Relaxed surfaces of GaSbO4 (I41md)

Miller indices refer to the conventional cell with roughly a = 6.5 Å, c = 6.1 Å. A slab's termination, or an adsorbate's site, needn't be the most stable one. Unless it was free, the lattice is the bulk crystal's, which may come from another functional.

A (100) slab (8 Ga, 32 O and 8 Sb atoms), relaxed in r2SCAN+rVV10:
48
Lattice="6.0857 0 0 0 6.4886 0 0 0 26.5827" pbc="T T F"
O 4.535 0 7.017
O 1.531 0 7.096
Ga 6.049 0 8.115
Sb 3.063 0 8.218
O 6.083 2.014 8.274
O 3.036 2.055 8.301
O 3.036 4.433 8.301
O 6.083 4.475 8.274
Ga 1.481 3.244 8.601
Sb 4.599 3.244 8.561
O 1.531 0 9.616
O 4.532 0 9.598
O 1.497 3.244 10.461
O 4.577 3.244 10.489
Ga 4.515 0 11.523
Sb 1.563 0 11.562
O 6.082 1.255 11.649
O 6.082 5.233 11.649
O 3.034 1.295 11.658
O 3.034 5.193 11.658
Sb 0.04 3.244 11.787
Ga 2.995 3.244 11.783
O 1.517 3.244 13.034
O 4.558 3.244 12.986
O 4.56 0 13.549
O 1.515 0 13.597
Sb 3.083 0 14.796
Ga 6.038 0 14.799
O 6.077 1.949 14.925
O 3.04 1.989 14.934
O 3.04 4.5 14.934
O 6.077 4.54 14.925
Sb 4.606 3.244 15.021
Ga 1.472 3.244 15.059
O 1.534 0 16.093
O 4.54 0 16.121
O 1.489 3.244 16.985
O 4.573 3.244 16.967
Sb 1.556 0 18.021
Ga 4.524 0 17.982
O 3.04 1.231 18.309
O 6.079 1.189 18.282
O 3.04 5.258 18.309
O 6.079 5.3 18.282
Sb 0.021 3.244 18.364
Ga 3.006 3.244 18.467
O 4.574 3.244 19.487
O 1.493 3.244 19.565

A (110) slab (6 Ga, 24 O and 6 Sb atoms), relaxed in r2SCAN+rVV10:
36
Lattice="5.5054 0 0 -2.1419 5.0717 0 0 0 27.5674" pbc="T T F"
O 4.211 0.863 7.006
O 0.308 3.438 7.031
Sb -1.015 2.465 8.019
Ga 0.759 5.005 8.016
O 2.77 1.839 8.82
O -1.042 4.344 8.862
O 0.089 1.761 9.489
O 1.757 4.335 9.477
Ga 1.741 2.555 10.32
Sb 3.376 5.022 10.348
O 1.622 0.766 11.203
O 3.32 3.279 11.231
O 0.57 3.289 11.733
O 4.371 0.757 11.771
Ga -1.015 2.559 12.636
Sb 0.623 5.02 12.633
O 2.885 1.736 13.511
O -0.961 4.309 13.528
O 0.11 1.773 14.039
O 1.814 4.272 14.057
Ga 0.056 0.023 14.932
Sb 1.693 2.484 14.934
O 1.641 0.753 15.835
O 3.3 3.293 15.796
O 4.391 0.743 16.336
O 0.551 3.302 16.365
Ga 2.811 0.019 17.247
Sb 4.446 2.486 17.219
O 2.828 1.799 18.091
O -0.982 4.297 18.078
O 0.029 1.808 18.705
O 1.699 4.375 18.747
Sb -2.086 5.001 19.549
Ga 1.83 2.469 19.551
O 1.379 0.903 20.537
O 3.14 3.399 20.561

A (100) slab (12 Ga, 48 O and 12 Sb atoms), relaxed in r2SCAN+rVV10 with the first 24 atoms held:
72
Lattice="6.0857 0 0 0 6.4886 0 0 0 33.0713" pbc="T T F"
O 4.551 0 13.629
O 1.522 0 13.669
Sb 3.081 0 14.913
Ga 6.038 0 14.913
O 3.043 2 14.913
O 6.072 1.959 14.913
Ga 1.473 3.244 14.913
Sb 4.602 3.244 14.913
O 3.043 4.489 14.913
O 6.072 4.529 14.913
O 1.522 0 16.158
O 4.551 0 16.198
O 1.508 3.244 16.873
O 4.565 3.244 16.913
Sb 1.56 0 18.158
Ga 4.516 0 18.158
O 0 1.244 18.158
O 3.029 1.285 18.158
Sb 0.038 3.244 18.158
Ga 2.995 3.244 18.158
O 0 5.244 18.158
O 3.029 5.204 18.158
O 1.508 3.244 19.443
O 4.565 3.244 19.402
O 1.531 0 7.144
O 4.531 0 7.064
Ga 6.046 0 8.159
Sb 3.062 0 8.272
O 6.084 2.014 8.26
O 3.034 2.056 8.29
O 3.034 4.433 8.29
O 6.084 4.474 8.26
Sb 4.598 3.244 8.523
Ga 1.482 3.244 8.565
O 4.534 0 9.646
O 1.532 0 9.671
O 1.502 3.244 10.426
O 4.576 3.244 10.452
Sb 1.567 0 11.633
Ga 4.515 0 11.598
O 3.037 1.3 11.682
O 6.083 1.258 11.674
Sb 0.039 3.244 11.73
Ga 2.997 3.244 11.731
O 3.037 5.189 11.682
O 6.083 5.231 11.674
O 4.56 3.244 12.926
O 1.516 3.244 12.977
O 1.517 0 20.146
O 4.559 0 20.094
Sb 3.082 0 21.341
Ga 6.04 0 21.34
O 6.079 1.945 21.389
O 3.04 1.986 21.397
Sb 4.61 3.244 21.438
O 3.04 4.502 21.397
O 6.079 4.544 21.389
Ga 1.472 3.244 21.473
O 1.533 0 22.62
O 4.544 0 22.646
O 1.491 3.244 23.425
O 4.575 3.244 23.4
Sb 1.555 0 24.548
Ga 4.525 0 24.506
O 3.041 1.23 24.811
O 6.077 1.188 24.781
Sb 0.019 3.244 24.8
O 3.041 5.259 24.811
O 6.077 5.3 24.781
Ga 3.003 3.244 24.912
O 4.573 3.244 25.927
O 1.488 3.244 26.007
